Relaxed surfaces of Y2Sc4SiS5 (C2/m)

Miller indices refer to the conventional cell with roughly a = 6.6 Å, b = 11.4 Å, c = 6.6 Å, beta = 109.6°. A slab's termination, or an adsorbate's site, needn't be the most stable one. Unless it was free, the lattice is the bulk crystal's, which may come from another functional.

A (10-1) slab (20 S, 16 Sc, 4 Si and 8 Y atoms), relaxed in r2SCAN:
48
Lattice="7.5758 0 0 0 11.4067 0 0 0 23.4355" pbc="T T F"
Si 7.574 5.703 7.43
S 3.799 2.008 7.573
S 7.551 1.985 7.616
S 3.78 5.703 7.598
S 3.799 9.399 7.573
S 7.551 9.422 7.616
Y 1.885 0 7.708
Y 5.675 0 7.81
Sc 1.857 3.878 7.903
Sc 5.708 3.889 7.892
Sc 1.857 7.529 7.903
Sc 5.708 7.518 7.892
Si 1.891 0 10.341
Y -0.001 5.703 10.345
S 5.677 0 10.398
Sc 0.023 1.847 10.372
Sc 3.757 1.847 10.387
S 1.889 3.714 10.418
S 5.677 3.693 10.406
Y 3.778 5.703 10.379
S 1.889 7.692 10.418
S 5.677 7.714 10.406
Sc 0.023 9.559 10.372
Sc 3.757 9.56 10.387
S 3.784 1.989 13.018
S 7.573 2.01 13.03
Sc 1.917 3.856 13.049
S 7.572 5.703 13.038
Sc 1.917 7.55 13.049
S 3.784 9.418 13.018
S 7.573 9.397 13.03
Y 1.896 0 13.057
Y 5.674 0 13.091
Sc 5.651 3.856 13.063
Si 3.783 5.703 13.095
Sc 5.651 7.551 13.063
Sc 3.816 1.826 15.533
Sc 7.541 1.815 15.543
Sc 3.816 9.581 15.533
Sc 7.541 9.592 15.543
Y 7.574 5.703 15.626
Y 3.788 5.703 15.728
S 1.893 0 15.837
S 5.698 3.719 15.819
S 5.698 7.688 15.819
S 1.875 3.696 15.863
S 1.875 7.711 15.863
Si 5.675 0 16.005

A (131) slab (20 S, 16 Sc, 4 Si and 8 Y atoms), relaxed in r2SCAN:
48
Lattice="8.4955 0 0 -3.4593 10.2635 0 0 0 23.5164" pbc="T T F"
Si 3.829 1.298 7.485
S 0.325 2.99 7.602
S 2.127 6.433 7.623
S -1.392 8.095 7.598
S 5.553 4.77 7.722
S 3.873 9.839 7.71
Y 1.238 8.999 7.842
Sc 1.35 0.462 7.927
Sc 6.308 2.129 7.909
Y 2.959 3.853 7.877
Sc -0.456 5.566 7.957
Sc 4.647 7.282 7.961
Sc 3.815 1.281 10.331
S 1.292 0.444 10.429
S 6.304 2.125 10.378
Y 0.43 3.003 10.435
Sc 2.058 6.417 10.438
S 4.563 7.258 10.396
Y -1.303 8.146 10.425
Sc 3.804 9.857 10.435
S 3.061 3.885 10.53
Sc 5.573 4.739 10.455
Si -0.431 5.574 10.469
S 1.314 9.022 10.474
S 3.759 1.277 12.986
S 2.047 6.404 13.042
Si 3.791 9.852 13.047
Sc 1.247 0.423 13.062
Y 6.39 2.159 13.082
S 0.516 3.037 13.139
S 5.528 4.719 13.087
Sc -0.444 5.569 13.081
Y 4.663 7.28 13.091
S -1.203 8.168 13.12
Sc 1.302 9.009 13.078
Sc 3.005 3.881 13.186
Y 3.861 1.309 15.64
Sc 0.512 3.033 15.608
Sc 5.47 4.7 15.59
Sc -1.287 8.144 15.555
Sc 3.817 9.859 15.559
Y 2.123 6.427 15.674
S 1.267 0.392 15.794
S -0.513 5.587 15.807
S 6.495 2.172 15.914
S 4.753 7.331 15.918
S 1.233 8.993 15.894
Si 2.991 3.864 16.031
